Relaxed structures: Pt(001) on MgGa2O4(001) (spinel structure)

The metal film is strained to fit the substrate, and the learned potential PET-MAD placed it. DFT then relaxed the substrate's upper half and the film's two nearest planes, with the rest of the film rigid.

The substrate's slab alone (16 Ga, 8 Mg and 32 O atoms), relaxed in r2SCAN+rVV10:
56
Lattice="5.8832 5.8832 0 -5.8832 5.8832 0 0 0 25.7898" pbc="T T F"
O 0.004 2.979 5.5
O 0.004 5.614 5.52
O -0.006 9.092 5.522
O -0.005 11.727 5.5
O -2.819 3.093 5.712
O 2.822 3.096 5.731
O -3.066 5.73 5.709
O 3.06 5.731 5.735
Mg -1.439 1.466 5.757
Mg 1.44 1.476 5.753
Ga -1.409 4.402 5.764
Ga 1.422 4.412 5.784
Ga -1.426 10.294 5.784
Ga 1.407 10.305 5.764
Mg -0.001 7.354 6.497
O -4.273 4.397 7.688
O -1.611 4.428 7.688
O 1.621 4.428 7.715
O 4.261 4.395 7.716
Ga -2.906 5.873 7.773
Ga 2.908 5.879 7.814
O -4.199 7.348 7.779
O -1.558 7.348 7.798
O 1.556 7.36 7.799
O 4.197 7.361 7.781
Ga -2.91 8.829 7.816
Ga 2.905 8.835 7.774
Mg 0 4.412 8.787
Mg 0 10.296 8.787
Ga -1.467 1.504 9.755
O -2.935 5.97 9.774
O 2.935 6.099 9.793
Ga -4.416 7.321 9.757
Ga -1.461 7.318 9.798
Ga 1.46 7.39 9.798
O -2.936 8.61 9.794
O 2.935 8.739 9.774
O 0.015 0.151 9.858
O -0.016 2.79 9.859
O -0.016 6.023 9.886
O 0.015 8.685 9.886
Mg -2.942 4.413 11.073
O -1.318 1.354 11.842
O 1.317 1.589 11.843
Ga -0.002 2.989 11.79
Mg 2.936 2.972 11.819
Ga 0.009 5.821 11.811
Mg 2.946 5.853 11.819
Ga -0.009 8.887 11.81
Ga 0.001 11.72 11.79
O 1.319 7.23 11.864
O -1.319 7.479 11.862
O -1.205 4.409 12.05
O 1.431 4.408 12.072
O -1.433 10.301 12.072
O 1.203 10.301 12.05

The strained film alone (36 Pt atoms), relaxed in r2SCAN+rVV10:
36
Lattice="5.8832 5.8832 0 -5.8832 5.8832 0 0 0 25.7898" pbc="T T F"
Pt -0.201 2.412 14.419
Pt -2.162 4.373 14.419
Pt 1.76 4.373 14.419
Pt -4.123 6.334 14.419
Pt -0.201 6.334 14.419
Pt 3.721 6.334 14.419
Pt -2.162 8.295 14.419
Pt 1.76 8.295 14.419
Pt -0.201 10.256 14.419
Pt -0.201 0.452 16.336
Pt -2.162 2.413 16.336
Pt 1.761 2.413 16.336
Pt -4.123 4.374 16.336
Pt -0.2 4.374 16.336
Pt 3.722 4.374 16.336
Pt -2.162 6.336 16.336
Pt 1.761 6.335 16.336
Pt -0.201 8.297 16.336
Pt -0.199 2.416 18.273
Pt -2.16 4.377 18.273
Pt 1.762 4.377 18.273
Pt -4.121 6.338 18.273
Pt -0.199 6.338 18.273
Pt 3.723 6.338 18.273
Pt -2.16 8.299 18.273
Pt 1.762 8.299 18.273
Pt -0.199 10.26 18.273
Pt -0.199 0.455 20.236
Pt -2.16 2.416 20.236
Pt 1.762 2.416 20.236
Pt -4.121 4.377 20.236
Pt -0.199 4.377 20.236
Pt 3.723 4.377 20.236
Pt -2.16 6.338 20.236
Pt 1.762 6.338 20.236
Pt -0.199 8.299 20.236
